Relaxed structures from a DFT study of IrP3 (Im-3)

They can include metastable forms and reference structures, such as a clean host or a free molecule. Learned potentials proposed many of the starting structures, and made any amorphous part.

A crystal (IrP3), relaxed in rev-vdW-DF2:
{"group": "Im-3", "cell": {"a": 8.072}, "sites": [["Ir", "8c", 0.25, 0.25, 0.25], ["P", "24g", 0, 0.1397, 0.354]]}
